Relaxed structures from a DFT study of these cases:
- an O vacancy with added N near the interface of amorphous HfO2 on amorphous InGa3Zn2O8
- an O vacancy near the interface of amorphous HfO2 on amorphous InGa3Zn2O8

They can include metastable forms and reference structures, such as a clean host or a free molecule. Learned potentials proposed many of the starting structures, and made any amorphous part.

A periodic cell (Ga30Hf40In10NO159Zn20, charge +2, net moment 1 μB), relaxed in r2SCAN:
260
Lattice="11 0 0 0 11 0 0 0 25.96" pbc="T T T"
N 8.402 1.351 0.029
O 0.849 1.283 0.442
O 5.943 8.697 0.403
O 8.204 0.097 0.458
Ga 1.703 9.356 0.518
Zn 7.27 3.037 0.692
O 0.148 8.289 0.744
O 4.06 10.842 0.655
O 4.424 5.686 0.783
O 9.742 6.168 0.935
O 3.213 8.306 0.914
In 10.063 2.412 1.221
Zn 4.925 1.364 1.468
O 1.62 5.696 1.458
O 7.076 5.756 1.709
Zn 6.839 7.714 1.891
In 9.907 9.89 1.881
Ga 0.242 6.789 2.049
Ga 4.472 9.535 1.998
O 1.154 10.303 2.021
O 6.028 2.776 2.119
Zn 5.468 4.684 2.167
Ga 1.478 1.195 2.259
O 8.649 3.538 2.36
O 8.53 8.429 2.383
O 9.765 0.828 2.549
O 3.248 1.737 2.454
O 0.736 2.962 2.525
Ga 8.781 5.399 2.517
In 3.19 6.645 2.549
O 5.076 7.836 2.874
O 5.675 10.895 2.851
O 1.423 7.728 3.14
O 10.491 5.637 3.364
O 4.109 4.891 3.541
Zn 7.452 2.624 3.616
Zn 3.014 3.235 3.588
O 3.373 9.776 3.568
Ga 1.445 9.502 3.813
Ga 0.307 4.091 3.924
Zn 3.932 0.543 4
O 10.35 9.584 4.082
O 1.267 0.647 4.191
O 8.104 6.094 4.188
Ga 6.687 10.605 4.332
In 8.895 8.044 4.472
In 10.139 0.782 4.579
Ga 5.25 7.866 4.736
O 7.969 0.934 4.82
O 1.892 4.321 4.84
O 6.908 8.859 4.775
O 3.328 6.988 4.92
O 10.254 2.988 5.001
O 6.552 3.548 5.014
O 3.623 2 5.21
Ga 3.476 5.207 5.36
Ga 7.156 5.189 5.463
O 5.749 6.355 5.674
O 1.576 9.31 5.692
O 5.761 0.24 5.843
In 1.872 1.198 6.134
Zn 5.039 2.912 6.158
Ga 2.705 8.057 6.274
O 9.64 7.881 6.418
O 4.534 8.639 6.442
O 10.789 0.321 6.598
Ga 7.381 1.055 6.682
Zn 10.915 9.29 6.695
Ga 10.427 3.409 6.779
O 4.085 4.499 6.936
Ga 4.762 10.35 7.108
O 7.886 5.182 7.185
O 10.499 5.137 7.328
O 3.064 0.012 7.425
O 1.016 2.645 7.354
Zn 5.665 7.146 7.413
O 6.283 2.283 7.519
O 9.046 2.319 7.501
Ga 9.095 6.584 7.6
O 8.289 10.731 7.688
O 2.023 7.345 7.793
Ga 9.848 0.672 8.19
O 7.386 7.608 8.234
Zn 0.894 5.829 8.363
In 7.671 3.596 8.613
O 0.415 9.763 8.647
O 5.818 10.425 8.573
Ga 7.447 9.4 8.824
Ga 4.198 4.634 8.871
O 4.554 6.609 8.919
Ga 2.197 10.298 8.915
Zn 1.751 2.648 9.052
Zn 5.457 1.502 9.164
O 3.767 2.826 9.174
O 10.189 6.897 9.204
Ga 2.86 7.347 9.508
O 6.033 4.585 9.64
O 3.482 9.143 9.558
O 2.371 5.422 9.66
O 1.945 0.746 9.973
O 9.884 1.008 10.012
O 7.17 2.038 10.031
Ga 10.716 8.675 10.004
O 8.939 9.337 10.09
In 6.336 6.635 10.204
O 8.858 4.166 10.392
O 6.421 8.833 10.469
O 1.337 7.826 10.624
Ga 9.552 5.868 10.673
Ga 4.855 9.861 10.683
O 4.859 0.677 10.791
O 1.122 3.112 10.786
Ga 8.285 0.946 10.996
Zn 0.46 0.447 11.118
In 3.32 1.958 11.211
O 8.159 6.871 11.196
Zn 7.178 3.503 11.462
Ga 1.849 4.753 11.47
O 3.571 3.987 11.71
O 10.959 5.308 11.703
Ga 7.955 8.824 11.666
O 5.064 6.666 11.866
O 0.066 9.599 11.86
In 10.227 3.165 12.017
O 7.714 10.692 12.204
O 4.474 9.322 12.377
O 8.307 2.138 12.473
Ga 4.752 5.042 12.541
Ga 1.133 8.042 12.501
O 10.936 1.299 12.793
O 2.12 6.317 12.836
O 2.78 0.921 12.925
O 6.311 4.178 12.976
Zn 5.69 8.045 13.165
O 1.298 3.729 13.31
O 10.595 7.393 13.421
O 7.582 8.272 13.364
Zn 10.366 10.432 13.455
Zn 3.449 10.218 13.61
O 9.719 4.194 13.861
Hf 0.265 5.51 13.886
Hf 7.42 0.836 14.065
Hf 1.512 1.928 14.075
O 2.096 8.615 14.074
O 4.361 5.229 14.403
Zn 8.932 7.463 14.469
O 5.718 2.062 14.691
Hf 3.205 6.905 14.69
O 8.937 10.709 14.727
Hf 5.863 4.047 15.023
O 4.941 7.937 14.958
O 0.58 10.889 15.049
O 6.127 10.635 15.21
O 8.43 2.161 15.352
O 1.716 5.627 15.364
O 2.971 2.376 15.488
O 3.339 10.543 15.512
O 0.289 2.333 15.689
O 7.44 5.071 15.66
O 10.158 5.927 15.666
Hf 9.251 4.052 15.877
Hf 9.943 0.896 16.088
Hf 4.603 0.99 16.069
O 8.011 7.907 16.1
Hf 1.602 9.489 16.113
Hf 6.208 8.88 16.345
O 2.724 7.654 16.589
O 0.046 8.137 16.665
O 5.488 4.035 17.047
Hf 1.848 2.999 17.13
Hf 0.774 6.241 17.056
O 0.033 4.131 17.151
O 5.973 1.24 17.546
O 5.558 7.207 17.537
O 10.197 10.43 17.471
Hf 9.194 8.569 17.634
O 8.528 4.345 17.828
Hf 6.89 5.626 17.778
O 7.558 9.775 17.776
O 3.537 1.893 17.864
O 9.567 1.892 17.88
O 4.993 9.731 17.853
O 2.217 10.056 17.885
O 2.276 4.82 18
Hf 3.762 8.088 18.389
O 1.085 1.724 18.506
O 8.295 6.946 18.64
Hf 5.329 2.853 18.755
O 10.85 5.8 18.898
Hf 10.121 3.7 18.963
O 1.735 7.512 18.976
Hf 6.463 10.952 19.112
Hf 10.152 0.457 19.224
Hf 2.724 0.492 19.261
O 6.234 4.746 19.492
O 10.214 8.521 19.486
O 3.924 6.441 19.637
O 7.001 2.156 19.707
Hf 1.867 5.606 19.885
O 4.685 0.933 19.95
O 8.405 10.826 20.044
O 3.323 9.402 20.074
O 0.838 10.777 20.168
O 0.83 3.882 20.307
Hf 9.538 6.688 20.264
O 4.213 3.443 20.37
O 9.916 2.114 20.467
O 9.062 4.681 20.508
Hf 1.1 8.775 20.466
O 6.182 9.669 20.736
O 2.398 1.566 21.105
Hf 4.803 5.299 21.138
Hf 7.633 3.379 21.186
O 0.43 6.822 21.268
Hf 0.618 2.294 21.548
O 8.238 7.652 21.492
O 2.728 5.578 21.716
Hf 8.096 9.707 21.728
Hf 4.466 9.026 21.834
Hf 4.234 1.956 21.915
O 6.729 4.979 22.045
O 5.291 7.13 22.005
O 10.218 9.583 21.967
O 2.353 8.429 22.125
O 6.279 2.08 22.287
O 4.353 10.907 22.497
O 4.34 3.911 22.841
O 8.692 2.906 22.918
Hf 1.689 6.738 23.042
Hf 7.135 6.785 23.014
O 0.618 3.469 23.151
O 6.824 8.865 23.218
O 0.412 0.972 23.258
O 8.253 0.004 23.359
O 9.105 6.012 23.493
Hf 10.868 10.073 23.739
O 3.253 1.623 23.936
O 0.422 8.146 23.931
Hf 7.229 1.711 23.998
Hf 9.815 4.23 24.013
O 4.23 8.826 24.057
O 3.109 6.246 24.431
Hf 3.956 10.785 24.545
O 0.397 5.78 24.561
O 5.815 5.987 24.557
O 6.019 0.175 24.733
Hf 1.415 2.084 24.688
Hf 4.439 4.325 24.733
O 1.833 10.264 24.868
Hf 7.355 9.587 25.021
O 5.836 2.942 25.143
O 7.904 7.473 25.065
O 9.482 9.419 25.064
Hf 9.969 7.315 25.156
O 2.635 3.664 25.416
O 8.325 4.034 25.362
Hf 4.459 7.368 25.459
O 10.96 3.515 25.614
Zn 7.399 5.683 25.773
Ga 1.333 4.854 25.881

A periodic cell (Ga30Hf40In10NO159Zn20, charge +3), relaxed in r2SCAN:
260
Lattice="11 0 0 0 11 0 0 0 25.96" pbc="T T T"
N 8.338 1.379 0.033
O 5.947 8.662 0.426
O 8.097 0.246 0.467
O 0.98 1.328 0.479
Ga 1.738 9.302 0.498
O 4.085 10.817 0.634
Zn 7.365 3.209 0.734
O 4.456 5.564 0.655
O 0.243 8.183 0.726
O 9.701 6.21 1.024
O 3.252 8.267 0.955
In 10.209 2.478 1.318
Zn 4.968 1.331 1.461
O 1.69 5.677 1.488
O 7.052 5.726 1.74
In 9.991 9.813 1.855
Zn 6.849 7.698 1.955
Ga 4.487 9.524 2.003
O 1.191 10.261 1.994
O 6.094 2.754 2.06
Ga 0.27 6.725 2.069
Zn 5.429 4.654 2.167
Ga 1.582 1.143 2.264
O 8.691 3.531 2.379
O 8.508 8.481 2.41
O 9.784 0.79 2.466
O 3.334 1.715 2.483
O 0.841 2.93 2.632
Ga 8.789 5.4 2.553
In 3.17 6.681 2.659
O 5.724 10.861 2.819
O 5.083 7.809 2.897
O 1.39 7.72 3.186
O 10.519 5.591 3.389
O 4.094 4.887 3.53
Zn 7.466 2.602 3.621
Zn 2.988 3.222 3.604
O 3.398 9.77 3.57
Ga 1.46 9.503 3.829
Zn 3.986 0.526 4.042
Ga 0.344 4.084 4.002
O 10.374 9.581 4.062
O 1.292 0.598 4.171
O 8.116 6.101 4.197
Ga 6.72 10.583 4.317
In 10.157 0.763 4.53
In 8.917 8.051 4.485
O 7.99 0.921 4.795
Ga 5.273 7.861 4.761
O 6.926 8.844 4.792
O 1.922 4.329 4.904
O 3.337 6.977 4.936
O 10.265 2.955 5.013
O 6.536 3.545 4.98
O 3.608 1.988 5.226
Ga 3.519 5.197 5.389
Ga 7.16 5.173 5.462
O 5.745 6.329 5.674
O 1.599 9.31 5.706
O 5.763 0.233 5.804
In 1.867 1.152 6.141
Zn 5.041 2.885 6.164
Ga 2.719 8.051 6.294
O 9.669 7.86 6.414
O 4.55 8.626 6.447
O 10.791 0.299 6.564
Ga 7.411 1.042 6.677
Zn 10.933 9.274 6.706
Ga 10.43 3.373 6.8
O 4.124 4.483 6.954
Ga 4.782 10.345 7.096
O 7.895 5.162 7.176
O 10.506 5.107 7.333
O 1.009 2.595 7.369
Zn 5.678 7.116 7.424
O 3.083 10.996 7.431
O 6.298 2.262 7.503
O 9.041 2.285 7.495
Ga 9.106 6.566 7.598
O 8.313 10.698 7.659
O 2.029 7.334 7.801
Ga 9.87 0.638 8.181
O 7.401 7.591 8.222
Zn 0.9 5.811 8.366
O 5.847 10.427 8.547
In 7.678 3.581 8.612
O 0.423 9.775 8.646
Ga 7.458 9.385 8.81
Ga 4.211 4.619 8.891
O 4.563 6.592 8.924
Ga 2.216 10.288 8.927
Zn 1.766 2.633 9.058
Zn 5.468 1.481 9.155
O 3.781 2.809 9.179
O 10.201 6.89 9.195
Ga 2.868 7.334 9.517
O 3.5 9.127 9.558
O 6.047 4.574 9.654
O 2.377 5.411 9.664
O 1.964 0.734 9.986
O 9.889 0.998 9.999
O 7.173 2.03 10.023
Ga 10.723 8.675 10
O 8.944 9.33 10.078
In 6.344 6.627 10.211
O 8.864 4.161 10.385
O 6.426 8.826 10.456
O 1.343 7.829 10.62
Ga 9.559 5.864 10.664
Ga 4.861 9.843 10.696
O 4.876 0.658 10.787
O 1.117 3.103 10.782
Ga 8.291 0.942 10.986
Zn 0.462 0.454 11.114
In 3.344 1.944 11.214
O 8.169 6.869 11.192
Zn 7.171 3.503 11.454
Ga 1.848 4.737 11.471
O 3.575 3.978 11.706
O 10.962 5.307 11.7
Ga 7.96 8.823 11.656
O 5.061 6.665 11.863
O 0.069 9.603 11.853
In 10.222 3.166 12.008
O 7.723 10.689 12.197
O 4.476 9.312 12.387
O 8.304 2.138 12.464
Ga 4.748 5.042 12.536
Ga 1.136 8.047 12.497
O 10.936 1.304 12.79
O 2.122 6.322 12.837
O 2.794 0.924 12.934
O 6.314 4.186 12.974
Zn 5.695 8.035 13.168
O 1.301 3.738 13.304
O 10.597 7.399 13.412
O 7.582 8.271 13.353
Zn 10.36 10.433 13.445
Zn 3.449 10.214 13.614
O 9.719 4.198 13.858
Hf 0.262 5.517 13.878
Hf 7.418 0.842 14.052
Hf 1.512 1.935 14.063
O 2.093 8.62 14.076
O 4.353 5.229 14.398
Zn 8.931 7.469 14.456
O 5.717 2.068 14.677
Hf 3.198 6.905 14.684
O 8.933 10.719 14.721
Hf 5.855 4.051 15.011
O 4.933 7.938 14.959
O 0.57 10.889 15.044
O 6.117 10.643 15.208
O 8.427 2.174 15.342
O 1.709 5.63 15.364
O 2.974 2.394 15.477
O 3.335 10.548 15.52
O 0.302 2.333 15.688
O 7.425 5.084 15.664
O 10.145 5.946 15.656
Hf 9.236 4.072 15.865
Hf 4.59 1.008 16.049
Hf 9.937 0.909 16.074
O 7.998 7.939 16.077
Hf 1.596 9.497 16.104
Hf 6.192 8.889 16.337
O 2.714 7.657 16.589
O 0.038 8.152 16.662
O 5.478 4.034 17.047
Hf 0.767 6.255 17.048
Hf 1.839 3.018 17.111
O 0.021 4.146 17.133
O 5.938 1.243 17.546
O 5.546 7.2 17.536
O 10.17 10.448 17.466
Hf 9.178 8.588 17.606
O 8.521 4.354 17.831
Hf 6.868 5.615 17.772
O 7.537 9.785 17.779
O 3.509 1.904 17.856
O 9.552 1.907 17.872
O 4.978 9.718 17.87
O 2.18 10.069 17.892
O 2.264 4.828 18.003
Hf 3.756 8.071 18.381
O 1.06 1.766 18.514
O 8.286 6.955 18.607
Hf 5.294 2.861 18.756
Hf 10.124 3.705 18.945
O 10.852 5.802 18.896
O 1.724 7.506 18.972
Hf 6.425 10.952 19.099
Hf 2.685 0.518 19.244
Hf 10.111 0.473 19.215
O 6.22 4.739 19.502
O 10.196 8.543 19.474
O 3.906 6.427 19.641
O 6.972 2.161 19.692
O 4.644 0.944 19.95
Hf 1.863 5.604 19.889
O 8.367 10.841 20.045
O 3.295 9.388 20.071
Hf 9.515 6.693 20.216
O 0.801 10.802 20.158
O 0.817 3.89 20.317
O 4.165 3.461 20.372
Hf 1.085 8.806 20.425
O 9.871 2.133 20.472
O 9.052 4.689 20.496
O 6.152 9.683 20.748
O 2.363 1.567 21.113
Hf 7.637 3.381 21.15
Hf 4.79 5.305 21.151
O 0.389 6.86 21.254
O 8.214 7.664 21.445
Hf 0.585 2.302 21.549
Hf 8.083 9.692 21.702
O 2.7 5.651 21.761
Hf 4.438 9.028 21.809
Hf 4.189 1.957 21.905
O 6.729 4.971 22.036
O 5.297 7.147 21.976
O 10.168 9.639 21.969
O 2.29 8.484 22.142
O 6.257 2.023 22.235
O 4.3 10.898 22.495
O 4.357 3.926 22.842
O 8.64 2.892 22.935
Hf 1.565 6.831 22.988
Hf 7.153 6.771 22.98
O 0.598 3.515 23.114
O 6.859 8.867 23.215
O 0.396 0.991 23.299
O 9.099 6.038 23.483
O 8.388 10.944 23.465
Hf 10.693 10.163 23.77
O 3.255 1.646 23.948
Hf 7.183 1.66 23.919
O 0.234 8.2 23.907
Hf 9.8 4.228 24.01
O 4.246 8.795 24.054
O 5.776 5.998 24.485
Hf 3.88 10.776 24.528
O 0.343 5.78 24.619
O 2.905 6.368 24.571
O 6.011 0.127 24.682
Hf 1.387 2.183 24.71
Hf 4.539 4.242 24.752
O 1.815 10.207 24.858
Hf 7.327 9.555 25.023
O 5.91 2.865 25.124
O 7.89 7.488 25.053
Hf 9.943 7.299 25.211
O 2.648 3.728 25.358
O 8.282 4.17 25.365
O 9.45 9.504 25.376
O 10.807 3.352 25.52
Hf 4.481 7.375 25.464
Ga 1.765 5.281 25.71
Zn 7.315 5.766 25.794

A periodic cell (Ga30Hf40In10NO159Zn20, charge -1), relaxed in r2SCAN:
260
Lattice="11 0 0 0 11 0 0 0 25.96" pbc="T T T"
O 0.637 1.288 0.35
Ga 0.827 4.824 0.256
Ga 1.807 9.338 0.511
O 4.289 0.017 0.643
O 4.495 5.774 0.739
O 0.713 7.891 0.682
O 10.219 5.778 0.938
O 3.459 8.481 0.911
Zn 4.779 1.908 0.98
In 9.61 2.34 1.003
O 7.774 9.713 1.444
Zn 7.281 0.685 1.686
O 7.232 5.982 1.706
Zn 6.983 7.945 1.748
O 1.772 5.493 1.75
In 9.844 9.831 1.878
O 1.025 10.32 1.928
Ga 1.367 1.298 2.104
Zn 5.656 4.687 2.062
Ga 4.485 9.781 2.057
O 3.116 2.034 2.153
O 5.971 2.773 2.251
Ga 0.362 6.849 2.306
O 0.53 2.996 2.352
O 9.536 7.765 2.406
O 9.35 0.814 2.516
O 8.779 3.653 2.475
Ga 8.929 5.506 2.528
In 3.365 6.803 2.454
Zn 2.66 3.855 2.674
O 5.832 0.068 2.941
O 5.176 8.078 2.868
O 1.639 7.882 3.187
O 4.204 4.984 3.387
O 3.366 10.204 3.46
Zn 4.079 1.071 3.64
Zn 7.42 2.854 3.555
O 10.589 5.675 3.578
Ga 1.524 9.695 3.757
Ga 0.23 4.004 3.882
O 1.192 0.76 4.055
O 10.328 9.696 4.138
O 8.157 6.087 4.234
In 10.089 0.833 4.522
In 9.101 7.956 4.49
Ga 6.777 10.634 4.452
O 1.945 4.164 4.592
O 7.115 8.861 4.644
Ga 5.439 7.876 4.703
O 8.016 0.975 4.943
O 3.424 6.91 4.911
O 10.256 2.96 5.044
O 6.643 3.562 5.129
Ga 3.458 5.064 5.168
O 3.75 1.931 5.273
Ga 7.239 5.21 5.522
O 1.673 9.379 5.628
O 5.888 6.428 5.705
O 5.895 0.196 5.969
In 1.94 1.271 6
Zn 5.084 2.928 6.161
Ga 2.757 8.042 6.161
O 4.587 8.688 6.354
O 9.756 7.9 6.463
O 10.845 0.377 6.583
Zn 10.991 9.375 6.607
Ga 7.451 1.099 6.755
Ga 10.469 3.402 6.806
O 4.079 4.534 6.848
Ga 4.746 10.384 7.112
O 1.106 2.696 7.298
O 10.542 5.148 7.315
O 7.945 5.209 7.258
O 3.056 0.053 7.414
Zn 5.667 7.227 7.406
O 6.317 2.313 7.57
O 9.11 2.331 7.583
Ga 9.135 6.62 7.623
O 2.038 7.438 7.737
O 8.325 10.762 7.784
Ga 9.937 0.64 8.22
O 7.41 7.654 8.23
Zn 0.941 5.884 8.287
O 5.782 10.408 8.621
In 7.701 3.609 8.653
O 0.39 9.832 8.653
Ga 4.213 4.669 8.776
O 4.556 6.661 8.885
Ga 7.452 9.427 8.854
Ga 2.193 10.345 8.887
Zn 1.779 2.658 9.018
Zn 5.466 1.54 9.176
O 3.78 2.873 9.159
O 10.209 6.912 9.216
Ga 2.862 7.398 9.463
O 6.024 4.625 9.579
O 2.382 5.472 9.61
O 3.464 9.189 9.573
O 1.952 0.781 9.971
Ga 10.726 8.701 10.003
O 9.915 1.016 10.052
O 7.185 2.05 10.074
O 8.95 9.337 10.129
In 6.334 6.648 10.183
O 8.87 4.168 10.434
O 6.432 8.837 10.486
O 1.345 7.851 10.605
Ga 9.563 5.877 10.676
Ga 4.874 9.9 10.666
O 4.851 0.722 10.792
O 1.138 3.15 10.756
Ga 8.306 0.935 11.014
Zn 0.499 0.451 11.148
In 3.315 2.004 11.211
O 8.154 6.862 11.186
Ga 1.85 4.811 11.417
Zn 7.213 3.478 11.526
O 3.546 4.031 11.699
O 10.983 5.333 11.685
Ga 7.962 8.807 11.688
O 5.079 6.7 11.859
O 0.085 9.617 11.86
In 10.265 3.152 12.009
O 7.698 10.682 12.213
O 4.522 9.386 12.383
O 8.336 2.112 12.498
Ga 4.737 5.08 12.525
Ga 1.137 8.056 12.494
O 10.965 1.301 12.816
O 2.113 6.334 12.82
O 2.793 0.941 12.921
O 6.243 4.14 12.96
Zn 5.694 8.074 13.19
O 1.282 3.729 13.329
O 10.589 7.42 13.4
O 7.599 8.246 13.38
Zn 10.366 10.42 13.468
Zn 3.465 10.233 13.634
O 9.705 4.208 13.799
Hf 0.248 5.532 13.868
Hf 7.407 0.812 14.085
Hf 1.545 1.945 14.1
O 2.109 8.634 14.053
O 4.305 5.256 14.372
Zn 8.919 7.455 14.542
O 5.716 2.032 14.689
Hf 3.178 6.936 14.707
O 8.921 10.686 14.734
Hf 5.75 4.027 15.032
O 4.914 7.96 14.963
O 0.537 10.823 15.049
O 8.451 2.143 15.334
O 6.123 10.624 15.268
O 1.656 5.682 15.363
O 3.009 2.442 15.493
O 3.309 10.585 15.527
O 7.335 5.076 15.572
O 10.067 5.965 15.606
O 0.363 2.228 15.741
Hf 9.14 4.092 15.803
Hf 9.931 0.862 16.11
Hf 4.597 1.006 16.113
Hf 1.563 9.475 16.148
O 7.942 7.898 16.156
Hf 6.157 8.874 16.433
O 2.694 7.686 16.593
O 10.987 8.127 16.691
O 5.407 3.931 17.008
Hf 1.815 3.006 17.146
O 10.951 4.137 17.057
Hf 0.683 6.226 17.084
O 5.462 7.185 17.535
O 10.112 10.394 17.499
O 5.94 1.202 17.61
O 8.427 4.277 17.702
Hf 9.127 8.504 17.744
Hf 6.842 5.638 17.793
O 9.499 1.84 17.885
O 3.489 1.893 17.886
O 4.936 9.709 17.933
O 7.484 9.707 17.907
O 2.147 10.115 17.878
O 2.183 4.841 18.006
Hf 3.67 8.086 18.433
O 1.03 1.785 18.533
O 8.223 6.853 18.673
Hf 5.276 2.848 18.8
Hf 10.037 3.652 18.9
O 10.732 5.774 18.893
O 1.638 7.516 18.967
Hf 6.402 10.946 19.236
Hf 10.06 0.423 19.26
Hf 2.663 0.513 19.316
O 6.047 4.791 19.397
O 10.124 8.441 19.537
O 3.827 6.481 19.686
O 6.916 2.103 19.788
Hf 1.769 5.629 19.919
O 4.62 0.937 19.981
O 3.232 9.425 20.081
O 8.354 10.812 20.127
O 8.825 4.523 20.248
O 0.772 10.79 20.158
O 0.711 3.909 20.301
O 4.188 3.447 20.429
Hf 9.449 6.491 20.443
O 9.847 2.088 20.467
Hf 0.952 8.775 20.519
O 6.133 9.753 20.948
O 2.344 1.637 21.107
Hf 4.738 5.328 21.18
Hf 7.609 3.24 21.312
O 0.398 6.778 21.251
O 8.051 7.686 21.307
Hf 0.542 2.311 21.543
O 2.644 5.572 21.737
Hf 8.113 9.624 21.826
Hf 4.345 9.038 21.854
O 10.287 9.486 21.91
Hf 4.2 2.015 21.998
O 6.634 4.897 21.976
O 5.295 7.178 22.023
O 2.267 8.409 22.135
O 6.208 2.121 22.475
O 9.138 5.702 22.452
O 4.15 10.958 22.478
O 4.236 3.983 22.901
Hf 7.25 6.681 22.949
O 8.685 2.819 22.967
O 0.462 3.498 23.124
Hf 1.605 6.73 23.077
O 0.434 0.942 23.219
O 7.259 8.693 23.51
O 8.71 10.74 23.491
Hf 10.689 10.143 23.745
Hf 9.632 4.4 23.913
O 0.275 8.164 23.903
O 3.164 1.726 24.009
O 4.245 8.916 23.979
Hf 7.082 2.173 24.44
O 3.1 6.357 24.385
O 0.31 5.764 24.526
O 5.805 5.974 24.486
Hf 3.932 10.864 24.525
O 6.019 0.246 24.564
Hf 1.258 2.19 24.667
O 8.5 6.508 24.716
Hf 4.121 4.482 24.787
O 1.899 10.264 24.909
O 8.021 3.9 25.109
Hf 7.532 10.017 25.19
Hf 4.622 7.469 25.335
O 5.4 3.004 25.389
Hf 10.206 7.351 25.4
O 10.666 3.463 25.528
O 2.318 3.831 25.497
O 9.657 9.395 25.531
Zn 7.212 5.469 25.822
N 8.09 1.118 25.928
O 6.203 8.495 25.949
